Relaxed structures from a DFT study of Pt on Ga's site in GaAs (F-43m)

They can include metastable forms and reference structures, such as a clean host or a free molecule. Learned potentials proposed many of the starting structures, and made any amorphous part.

A periodic cell (As108Ga107Pt, charge +1, net moment 2 μB), relaxed in HSE06:
216
Lattice="0 0 -17.0037 17.0042 0 0 0 -17.0043 0" pbc="T T T"
Ga 11.326 -17.001 -17
Ga 14.159 -14.177 -17
Ga 0.006 -5.665 -16.998
Ga 5.67 -5.67 -17
Ga 2.849 -2.832 -16.994
Ga 8.503 -2.836 -17.002
As 1.399 -15.663 -15.604
As 7.089 -15.588 -15.587
As 12.741 -15.584 -15.583
As 4.229 -12.779 -15.59
As 15.582 -12.759 -15.595
As 9.916 -12.749 -15.588
As 1.413 -9.92 -15.59
As 7.075 -9.925 -15.589
As 12.756 -9.919 -15.589
As 4.247 -7.084 -15.587
As 9.926 -7.082 -15.587
As 15.589 -7.082 -15.587
As 7.089 -4.256 -15.586
As 1.417 -4.239 -15.587
As 12.769 -4.232 -15.58
As 4.27 -1.425 -15.583
As 9.916 -1.417 -15.585
As 15.597 -1.361 -15.541
Ga 5.667 -14.177 -14.175
Ga 11.326 -14.162 -14.165
Ga 16.965 -14.2 -14.184
Ga 2.825 -11.344 -14.179
Ga 8.498 -11.335 -14.172
Ga 14.166 -11.337 -14.169
Ga 0.001 -8.502 -14.171
Ga 5.662 -8.505 -14.172
Ga 11.338 -8.504 -14.171
Ga 2.835 -5.665 -14.169
Ga 8.503 -5.675 -14.169
Ga 14.175 -5.668 -14.169
Ga 0.01 -2.832 -14.155
Ga 5.681 -2.846 -14.161
Ga 11.329 -2.834 -14.167
Ga 2.848 -0.042 -14.155
Ga 8.502 -0.001 -14.167
Ga 14.129 -16.981 -14.134
As 4.248 -15.588 -12.756
As 9.916 -15.586 -12.751
As 1.413 -12.778 -12.774
As 7.079 -12.754 -12.757
As 12.751 -12.752 -12.752
As 4.244 -9.927 -12.759
As 9.917 -9.919 -12.755
As 15.587 -9.92 -12.758
As 1.416 -7.084 -12.757
As 7.082 -7.091 -12.755
As 12.754 -7.084 -12.755
As 4.253 -4.254 -12.75
As 9.918 -4.256 -12.752
As 7.089 -1.419 -12.75
As 15.576 -15.591 -12.733
As 15.584 -4.251 -12.748
As 1.42 -1.426 -12.733
As 12.736 -1.426 -12.735
Ga 11.327 -16.997 -11.325
Ga 2.829 -14.177 -11.336
Ga 8.498 -14.169 -11.337
Ga 14.16 -14.16 -11.323
Ga 5.665 -11.337 -11.339
Ga 11.333 -11.333 -11.335
Ga 16.995 -11.347 -11.347
Ga 2.832 -8.505 -11.342
Ga 8.501 -8.504 -11.336
Ga 14.17 -8.502 -11.337
Ga 0.004 -5.67 -11.334
Ga 5.669 -5.674 -11.335
Ga 11.337 -5.67 -11.335
Ga 2.843 -2.846 -11.323
Ga 8.504 -2.838 -11.333
Ga 14.17 -2.836 -11.328
Ga 0.001 -0.003 -11.324
Ga 5.668 -0.008 -11.336
As 1.416 -15.587 -9.915
As 7.081 -15.588 -9.923
As 12.749 -15.586 -9.914
As 4.247 -12.754 -9.925
As 9.916 -12.752 -9.921
As 15.586 -12.75 -9.915
As 1.415 -9.925 -9.929
As 7.083 -9.921 -9.922
As 12.752 -9.917 -9.92
As 4.249 -7.091 -9.922
As 9.918 -7.086 -9.919
As 15.588 -7.086 -9.92
As 1.417 -4.257 -9.914
As 7.085 -4.255 -9.919
As 12.753 -4.254 -9.915
As 4.253 -1.42 -9.915
As 9.917 -1.42 -9.915
As 15.586 -1.419 -9.914
Ga 8.501 -17.001 -8.503
Ga 0 -14.168 -8.501
Ga 5.667 -14.169 -8.507
Ga 11.333 -14.166 -8.5
Ga 2.832 -11.335 -8.506
Ga 8.501 -11.335 -8.503
Ga 14.168 -11.329 -8.499
Ga 5.668 -8.504 -8.503
Ga 11.335 -8.501 -8.501
Ga 17.001 -8.504 -8.502
Ga 2.835 -5.675 -8.501
Ga 8.503 -5.669 -8.501
Ga 14.171 -5.671 -8.5
Ga 0.002 -2.837 -8.501
Ga 5.671 -2.838 -8.5
Ga 11.337 -2.835 -8.499
Ga 2.837 -0.001 -8.502
Ga 14.17 0.001 -8.5
As 4.253 -15.586 -7.088
As 9.918 -15.586 -7.086
As 15.586 -15.584 -7.087
As 7.083 -12.752 -7.088
As 1.416 -12.749 -7.088
As 12.751 -12.748 -7.086
As 4.249 -9.919 -7.087
As 9.918 -9.918 -7.086
As 15.587 -9.916 -7.081
As 1.417 -7.082 -7.078
As 7.085 -7.086 -7.086
As 12.754 -7.085 -7.083
As 4.252 -4.256 -7.086
As 9.92 -4.252 -7.084
As 15.589 -4.25 -7.083
As 1.418 -1.417 -7.088
As 7.09 -1.42 -7.087
As 12.754 -1.415 -7.083
Ga 0.004 -17.001 -5.679
Ga 5.679 -16.997 -5.677
Ga 2.839 -14.162 -5.678
Ga 8.504 -14.166 -5.671
Ga 14.169 -14.166 -5.673
Ga 0.001 -11.335 -5.667
Ga 5.669 -11.333 -5.672
Ga 11.337 -11.332 -5.667
Ga 2.833 -8.504 -5.666
Ga 8.503 -8.501 -5.669
Ga 14.171 -8.498 -5.664
Ga 5.669 -5.67 -5.667
Ga 11.337 -5.668 -5.667
Ga 17.001 -5.659 -5.657
Ga 2.837 -2.834 -5.675
Ga 8.505 -2.835 -5.667
Ga 14.168 -2.836 -5.671
Ga 11.335 -0.001 -5.669
As 1.421 -15.583 -4.264
As 7.09 -15.586 -4.255
As 12.75 -15.577 -4.255
As 4.252 -12.752 -4.254
As 15.583 -12.754 -4.253
As 9.918 -12.748 -4.253
As 7.084 -9.917 -4.252
As 7.089 -4.254 -4.251
As 4.269 -1.426 -4.268
As 9.921 -1.415 -4.25
As 15.589 -1.407 -4.256
As 1.415 -9.919 -4.249
As 12.755 -9.916 -4.249
As 4.249 -7.084 -4.25
As 9.921 -7.085 -4.25
As 15.59 -7.079 -4.243
As 1.424 -4.231 -4.235
As 12.756 -4.248 -4.248
Ga 2.87 -16.98 -2.875
Ga 0.004 -14.177 -2.846
Ga 5.681 -14.16 -2.844
Ga 11.331 -14.166 -2.835
Ga 2.835 -11.337 -2.838
Ga 8.505 -11.33 -2.836
Ga 14.171 -11.336 -2.834
Ga 0.001 -8.502 -2.83
Ga 5.667 -8.503 -2.834
Ga 11.34 -8.498 -2.832
Ga 2.835 -5.668 -2.829
Ga 8.504 -5.671 -2.833
Ga 14.174 -5.658 -2.83
Ga 5.676 -2.836 -2.834
Ga 11.333 -2.836 -2.836
Ga 16.993 -2.803 -2.822
Ga 8.504 0.001 -2.834
Ga 14.156 -0.009 -2.848
As 4.27 -15.591 -1.428
As 9.917 -15.584 -1.418
As 15.6 -15.608 -1.405
As 1.408 -12.759 -1.423
As 12.752 -12.754 -1.422
As 7.089 -12.75 -1.418
As 4.246 -9.92 -1.417
As 9.923 -9.916 -1.417
As 15.587 -9.92 -1.417
As 1.416 -7.082 -1.415
As 7.084 -7.086 -1.416
As 12.761 -7.079 -1.414
As 4.255 -4.251 -1.42
As 9.921 -4.25 -1.415
As 15.599 -4.234 -1.405
As 1.463 -1.361 -1.407
As 7.09 -1.419 -1.418
As 12.748 -1.407 -1.416
Ga 2.819 -14.2 -0.039
Ga 8.503 -14.168 0
Ga -0.001 -11.338 -0.001
Ga 5.657 -11.348 -0.009
Ga 11.337 -11.335 0.001
Ga 2.833 -8.502 0.001
Ga 8.502 -8.504 -0.003
Ga 14.174 -8.501 0.001
Ga 11.346 -5.659 -0.003
Ga 14.182 -2.804 -0.011
Ga 5.679 -0.003 0.001
Pt 16.996 -0.034 -0.009

A periodic cell (As108Ga107Pt, charge +1, net moment 2 μB), relaxed in HSE06:
216
Lattice="0 0 -17.0037 17.0042 0 0 0 -17.0043 0" pbc="T T T"
Ga 11.325 -17.001 -17
Ga 14.158 -14.176 -17
Ga 0.006 -5.665 -16.998
Ga 5.67 -5.67 -17
Ga 2.849 -2.832 -16.993
Ga 8.503 -2.837 -17.002
As 1.401 -15.663 -15.606
As 7.089 -15.587 -15.588
As 12.741 -15.584 -15.584
As 4.23 -12.778 -15.59
As 15.582 -12.759 -15.596
As 9.916 -12.749 -15.588
As 1.413 -9.92 -15.591
As 7.075 -9.924 -15.589
As 12.756 -9.919 -15.589
As 4.247 -7.083 -15.587
As 9.926 -7.083 -15.587
As 15.589 -7.082 -15.587
As 7.09 -4.256 -15.586
As 1.417 -4.239 -15.587
As 12.768 -4.232 -15.58
As 4.271 -1.425 -15.584
As 9.916 -1.417 -15.586
As 15.596 -1.362 -15.542
Ga 5.667 -14.177 -14.175
Ga 11.326 -14.162 -14.165
Ga 16.965 -14.201 -14.186
Ga 2.825 -11.343 -14.179
Ga 8.498 -11.335 -14.172
Ga 14.166 -11.337 -14.169
Ga 0.001 -8.501 -14.171
Ga 5.662 -8.505 -14.172
Ga 11.338 -8.504 -14.171
Ga 2.835 -5.665 -14.169
Ga 8.503 -5.675 -14.169
Ga 14.175 -5.668 -14.169
Ga 0.01 -2.832 -14.156
Ga 5.681 -2.846 -14.161
Ga 11.329 -2.834 -14.167
Ga 2.849 -0.042 -14.156
Ga 8.502 -0.001 -14.167
Ga 14.129 -16.981 -14.135
As 4.248 -15.587 -12.756
As 9.916 -15.586 -12.751
As 1.414 -12.779 -12.775
As 7.079 -12.754 -12.757
As 12.751 -12.752 -12.752
As 4.244 -9.927 -12.759
As 9.917 -9.919 -12.755
As 15.587 -9.92 -12.758
As 1.416 -7.083 -12.757
As 7.082 -7.091 -12.755
As 12.754 -7.084 -12.754
As 4.253 -4.254 -12.751
As 9.918 -4.256 -12.752
As 7.089 -1.419 -12.75
As 15.576 -15.592 -12.734
As 15.584 -4.251 -12.748
As 1.42 -1.425 -12.734
As 12.736 -1.426 -12.736
Ga 11.327 -16.997 -11.325
Ga 2.829 -14.177 -11.337
Ga 8.498 -14.169 -11.337
Ga 14.16 -14.16 -11.324
Ga 5.665 -11.337 -11.339
Ga 11.333 -11.333 -11.335
Ga 16.995 -11.347 -11.348
Ga 2.832 -8.505 -11.342
Ga 8.501 -8.503 -11.336
Ga 14.17 -8.502 -11.337
Ga 0.004 -5.67 -11.334
Ga 5.669 -5.674 -11.335
Ga 11.337 -5.67 -11.335
Ga 2.843 -2.846 -11.323
Ga 8.504 -2.837 -11.333
Ga 14.17 -2.836 -11.328
Ga 0.001 -0.003 -11.325
Ga 5.668 -0.008 -11.336
As 1.416 -15.587 -9.915
As 7.081 -15.588 -9.923
As 12.75 -15.586 -9.914
As 4.247 -12.754 -9.925
As 9.916 -12.752 -9.921
As 15.586 -12.75 -9.915
As 1.415 -9.925 -9.929
As 7.083 -9.92 -9.922
As 12.752 -9.917 -9.92
As 4.249 -7.091 -9.922
As 9.918 -7.086 -9.919
As 15.588 -7.085 -9.92
As 1.417 -4.256 -9.915
As 7.085 -4.255 -9.919
As 12.753 -4.254 -9.915
As 4.253 -1.419 -9.915
As 9.917 -1.42 -9.915
As 15.586 -1.419 -9.914
Ga 8.501 -17.001 -8.503
Ga 0 -14.168 -8.501
Ga 5.667 -14.169 -8.507
Ga 11.333 -14.166 -8.5
Ga 2.832 -11.335 -8.506
Ga 8.501 -11.335 -8.503
Ga 14.168 -11.329 -8.5
Ga 5.668 -8.503 -8.503
Ga 11.335 -8.501 -8.501
Ga 17.001 -8.503 -8.502
Ga 2.835 -5.674 -8.501
Ga 8.503 -5.669 -8.501
Ga 14.171 -5.671 -8.5
Ga 0.002 -2.836 -8.501
Ga 5.671 -2.837 -8.501
Ga 11.337 -2.835 -8.499
Ga 2.837 -0.001 -8.502
Ga 14.17 0.001 -8.5
As 4.252 -15.586 -7.088
As 9.919 -15.585 -7.086
As 15.586 -15.584 -7.087
As 7.083 -12.752 -7.088
As 1.416 -12.749 -7.088
As 12.751 -12.748 -7.086
As 4.249 -9.918 -7.087
As 9.918 -9.918 -7.086
As 15.587 -9.916 -7.081
As 1.417 -7.082 -7.078
As 7.085 -7.086 -7.086
As 12.754 -7.085 -7.083
As 4.252 -4.256 -7.086
As 9.92 -4.252 -7.084
As 15.589 -4.25 -7.083
As 1.418 -1.417 -7.088
As 7.089 -1.42 -7.087
As 12.754 -1.415 -7.084
Ga 0.004 -17.001 -5.678
Ga 5.679 -16.997 -5.677
Ga 2.839 -14.162 -5.678
Ga 8.504 -14.166 -5.672
Ga 14.169 -14.166 -5.673
Ga 0.001 -11.335 -5.667
Ga 5.669 -11.333 -5.672
Ga 11.337 -11.331 -5.668
Ga 2.833 -8.504 -5.666
Ga 8.503 -8.501 -5.669
Ga 14.172 -8.497 -5.664
Ga 5.669 -5.67 -5.667
Ga 11.337 -5.668 -5.667
Ga 17.001 -5.659 -5.657
Ga 2.837 -2.833 -5.675
Ga 8.505 -2.835 -5.667
Ga 14.168 -2.836 -5.671
Ga 11.335 0 -5.67
As 1.42 -15.583 -4.263
As 7.09 -15.586 -4.255
As 12.75 -15.577 -4.255
As 4.252 -12.751 -4.254
As 15.583 -12.754 -4.252
As 9.918 -12.748 -4.253
As 7.084 -9.916 -4.252
As 4.249 -7.084 -4.25
As 9.921 -7.085 -4.25
As 7.088 -4.254 -4.251
As 4.268 -1.426 -4.267
As 9.921 -1.415 -4.25
As 15.589 -1.407 -4.256
As 1.415 -9.919 -4.249
As 12.755 -9.916 -4.249
As 15.59 -7.079 -4.244
As 1.424 -4.231 -4.235
As 12.756 -4.247 -4.248
Ga 2.87 -16.98 -2.875
Ga 0.004 -14.176 -2.845
Ga 5.681 -14.16 -2.844
Ga 11.331 -14.166 -2.835
Ga 2.835 -11.337 -2.838
Ga 8.505 -11.329 -2.836
Ga 14.171 -11.335 -2.834
Ga 0.001 -8.501 -2.83
Ga 5.667 -8.502 -2.834
Ga 11.34 -8.497 -2.833
Ga 2.835 -5.667 -2.829
Ga 8.504 -5.671 -2.834
Ga 14.174 -5.658 -2.831
Ga 5.676 -2.836 -2.834
Ga 11.333 -2.836 -2.836
Ga 16.992 -2.803 -2.822
Ga 8.504 0.001 -2.835
Ga 14.156 -0.009 -2.848
As 4.271 -15.591 -1.428
As 9.917 -15.584 -1.418
As 15.6 -15.607 -1.404
As 1.408 -12.759 -1.423
As 12.752 -12.754 -1.422
As 7.089 -12.75 -1.418
As 4.246 -9.92 -1.417
As 9.923 -9.916 -1.417
As 15.587 -9.92 -1.417
As 1.416 -7.082 -1.415
As 7.084 -7.085 -1.416
As 12.761 -7.079 -1.414
As 4.255 -4.251 -1.42
As 9.921 -4.25 -1.415
As 15.598 -4.234 -1.405
As 1.463 -1.36 -1.406
As 7.09 -1.419 -1.418
As 12.748 -1.407 -1.416
Ga 2.82 -14.199 -0.04
Ga 8.503 -14.168 0
Ga -0.001 -11.338 -0.002
Ga 5.657 -11.347 -0.01
Ga 11.337 -11.335 0.001
Ga 2.833 -8.501 0
Ga 8.502 -8.503 -0.004
Ga 14.174 -8.501 0.001
Ga 11.346 -5.659 -0.004
Ga 14.181 -2.804 -0.011
Ga 5.679 -0.003 0.001
Pt 16.996 -0.033 -0.008

A periodic cell (As108Ga107Pt, net moment 1 μB), relaxed in HSE06:
216
Lattice="0 0 -17.0037 17.0042 0 0 0 -17.0043 0" pbc="T T T"
Ga 2.812 -14.25 -16.985
Ga 5.653 -11.35 -17.002
Ga 0.003 -5.643 -17.001
Ga 2.817 -2.771 -16.998
Ga 5.68 -0.005 -16.997
As 7.092 -15.586 -15.584
As 12.739 -15.589 -15.588
As 4.234 -12.783 -15.585
As 15.6 -12.819 -15.607
As 9.918 -12.746 -15.59
As 1.411 -9.934 -15.593
As 7.077 -9.92 -15.589
As 12.77 -9.934 -15.592
As 4.24 -7.081 -15.588
As 9.937 -7.085 -15.592
As 15.593 -7.077 -15.593
As 7.095 -4.266 -15.586
As 1.415 -4.215 -15.589
As 12.783 -4.212 -15.598
As 4.285 -1.426 -15.565
As 9.916 -1.42 -15.588
As 15.634 -1.288 -15.601
As 1.504 -15.757 -15.499
Ga 14.151 -16.983 -14.151
Ga 0.019 -14.249 -14.191
Ga 5.68 -14.169 -14.164
Ga 11.331 -14.166 -14.173
Ga 14.19 -11.374 -14.19
Ga 2.83 -11.348 -14.174
Ga 8.505 -11.327 -14.173
Ga 0.002 -8.505 -14.18
Ga 5.661 -8.5 -14.173
Ga 11.354 -8.508 -14.178
Ga 2.827 -5.652 -14.177
Ga 8.513 -5.681 -14.171
Ga 14.181 -5.651 -14.179
Ga 5.691 -2.853 -14.161
Ga 0.006 -2.77 -14.187
Ga 11.338 -2.834 -14.173
Ga 8.505 -0.003 -14.167
Ga 2.945 -0.039 -14.059
As 9.919 -15.586 -12.754
As 1.419 -12.782 -12.77
As 12.756 -12.757 -12.757
As 7.092 -12.743 -12.753
As 4.246 -9.923 -12.758
As 9.926 -9.913 -12.758
As 15.591 -9.934 -12.771
As 1.416 -7.081 -12.764
As 7.086 -7.09 -12.755
As 12.765 -7.079 -12.766
As 9.925 -4.257 -12.757
As 15.598 -4.224 -12.772
As 4.311 -15.573 -12.693
As 15.584 -15.593 -12.734
As 4.255 -4.256 -12.749
As 1.439 -1.426 -12.719
As 7.095 -1.423 -12.746
As 12.747 -1.422 -12.747
Ga 0.002 -11.349 -11.351
Ga 14.178 -8.507 -11.353
Ga 0.001 -5.659 -11.351
Ga 11.334 -17 -11.333
Ga 2.84 -14.169 -11.324
Ga 8.505 -14.167 -11.337
Ga 14.171 -14.165 -11.329
Ga 5.667 -11.333 -11.337
Ga 11.341 -11.333 -11.343
Ga 2.831 -8.5 -11.343
Ga 8.505 -8.503 -11.337
Ga 5.67 -5.675 -11.334
Ga 11.343 -5.674 -11.342
Ga 2.843 -2.853 -11.313
Ga 8.51 -2.842 -11.335
Ga 14.174 -2.835 -11.337
Ga 0.007 -0.005 -11.325
Ga 5.701 -0.011 -11.303
As 1.42 -15.586 -9.912
As 7.098 -15.581 -9.906
As 12.752 -15.586 -9.918
As 4.251 -12.743 -9.913
As 9.921 -12.747 -9.924
As 15.589 -12.747 -9.918
As 1.415 -9.92 -9.927
As 7.085 -9.917 -9.919
As 12.756 -9.912 -9.928
As 4.249 -7.09 -9.919
As 9.921 -7.084 -9.922
As 15.591 -7.086 -9.935
As 1.418 -4.266 -9.909
As 7.086 -4.254 -9.918
As 12.757 -4.256 -9.924
As 4.258 -1.423 -9.909
As 9.92 -1.42 -9.919
As 15.588 -1.421 -9.915
Ga 0 -14.167 -8.501
Ga 5.667 -14.167 -8.499
Ga 11.334 -14.165 -8.507
Ga 2.831 -11.328 -8.499
Ga 8.501 -11.335 -8.503
Ga 14.171 -11.324 -8.506
Ga 5.667 -8.503 -8.499
Ga 11.337 -8.502 -8.505
Ga 17.002 -8.498 -8.504
Ga 2.833 -5.681 -8.492
Ga 8.503 -5.67 -8.501
Ga 14.172 -5.678 -8.51
Ga 0.001 -2.841 -8.501
Ga 5.669 -2.842 -8.494
Ga 11.339 -2.84 -8.507
Ga 2.837 -0.003 -8.499
Ga 8.501 -0.002 -8.504
Ga 14.169 -0.002 -8.503
As 4.25 -15.586 -7.085
As 9.901 -15.579 -7.103
As 15.583 -15.584 -7.091
As 1.414 -12.746 -7.086
As 7.08 -12.747 -7.083
As 12.749 -12.741 -7.096
As 4.246 -9.913 -7.078
As 9.917 -9.916 -7.087
As 15.588 -9.913 -7.083
As 1.413 -7.085 -7.067
As 7.082 -7.084 -7.083
As 12.754 -7.087 -7.086
As 4.247 -4.257 -7.08
As 9.919 -4.253 -7.086
As 15.587 -4.261 -7.09
As 1.416 -1.42 -7.088
As 7.086 -1.42 -7.084
As 12.748 -1.42 -7.092
Ga 5.671 -17 -5.67
Ga 2.831 -14.166 -5.673
Ga 8.497 -14.165 -5.67
Ga 14.161 -14.162 -5.684
Ga 5.661 -11.334 -5.663
Ga 11.335 -11.33 -5.669
Ga 16.998 -11.338 -5.663
Ga 2.826 -8.508 -5.65
Ga 8.499 -8.502 -5.667
Ga 14.173 -8.496 -5.663
Ga 5.663 -5.674 -5.662
Ga 11.336 -5.671 -5.669
Ga 2.831 -2.834 -5.666
Ga 8.498 -2.84 -5.666
Ga 14.167 -2.845 -5.681
Ga 11.3 -0.005 -5.704
Ga 17 -0.001 -5.678
Ga 17.002 -5.653 -5.647
As 1.416 -15.589 -4.265
As 7.086 -15.586 -4.252
As 12.685 -15.565 -4.319
As 15.58 -12.763 -4.253
As 9.908 -12.741 -4.255
As 9.918 -7.087 -4.251
As 12.752 -4.252 -4.252
As 4.257 -1.422 -4.258
As 9.913 -1.42 -4.256
As 15.567 -1.411 -4.272
As 4.247 -12.757 -4.248
As 1.412 -9.934 -4.234
As 7.076 -9.912 -4.248
As 12.755 -9.916 -4.25
As 4.239 -7.079 -4.239
As 15.589 -7.079 -4.238
As 7.081 -4.256 -4.248
As 1.406 -4.213 -4.222
Ga 2.853 -16.984 -2.853
Ga 14.062 -0.007 -2.943
Ga 5.675 -14.165 -2.834
Ga 11.321 -14.162 -2.843
Ga 16.968 -14.226 -2.835
Ga 2.814 -11.374 -2.814
Ga 8.498 -11.324 -2.833
Ga 14.168 -11.343 -2.836
Ga -0.001 -8.506 -2.823
Ga 5.652 -8.507 -2.827
Ga 11.342 -8.496 -2.832
Ga 2.825 -5.651 -2.823
Ga 8.495 -5.678 -2.832
Ga 14.179 -5.648 -2.825
Ga 5.667 -2.835 -2.83
Ga 11.323 -2.845 -2.838
Ga 16.998 -2.753 -2.799
Ga 8.501 -0.002 -2.836
As 15.487 -15.694 -1.517
As 4.27 -15.593 -1.42
As 9.913 -15.584 -1.421
As 1.397 -12.819 -1.405
As 12.751 -12.763 -1.424
As 7.086 -12.747 -1.416
As 4.233 -9.934 -1.413
As 9.922 -9.913 -1.417
As 15.591 -9.934 -1.413
As 1.411 -7.077 -1.411
As 7.07 -7.086 -1.413
As 12.766 -7.079 -1.415
As 9.914 -4.261 -1.418
As 4.233 -4.224 -1.407
As 15.596 -4.212 -1.409
As 7.089 -1.421 -1.416
As 12.732 -1.411 -1.437
As 1.402 -1.289 -1.371
Pt 16.99 -16.83 -0.014
Ga 8.503 -14.167 0
Ga 14.169 -14.225 -0.037
Ga -0.001 -11.371 -0.001
Ga 11.341 -11.338 -0.006
Ga 2.825 -8.505 0.001
Ga 8.5 -8.498 -0.002
Ga 14.181 -8.506 -0.001
Ga 5.654 -5.659 0.001
Ga 11.357 -5.653 -0.002
Ga 8.503 -2.841 0.001
Ga 14.206 -2.753 -0.007
Ga 11.327 -0.001 -0.004
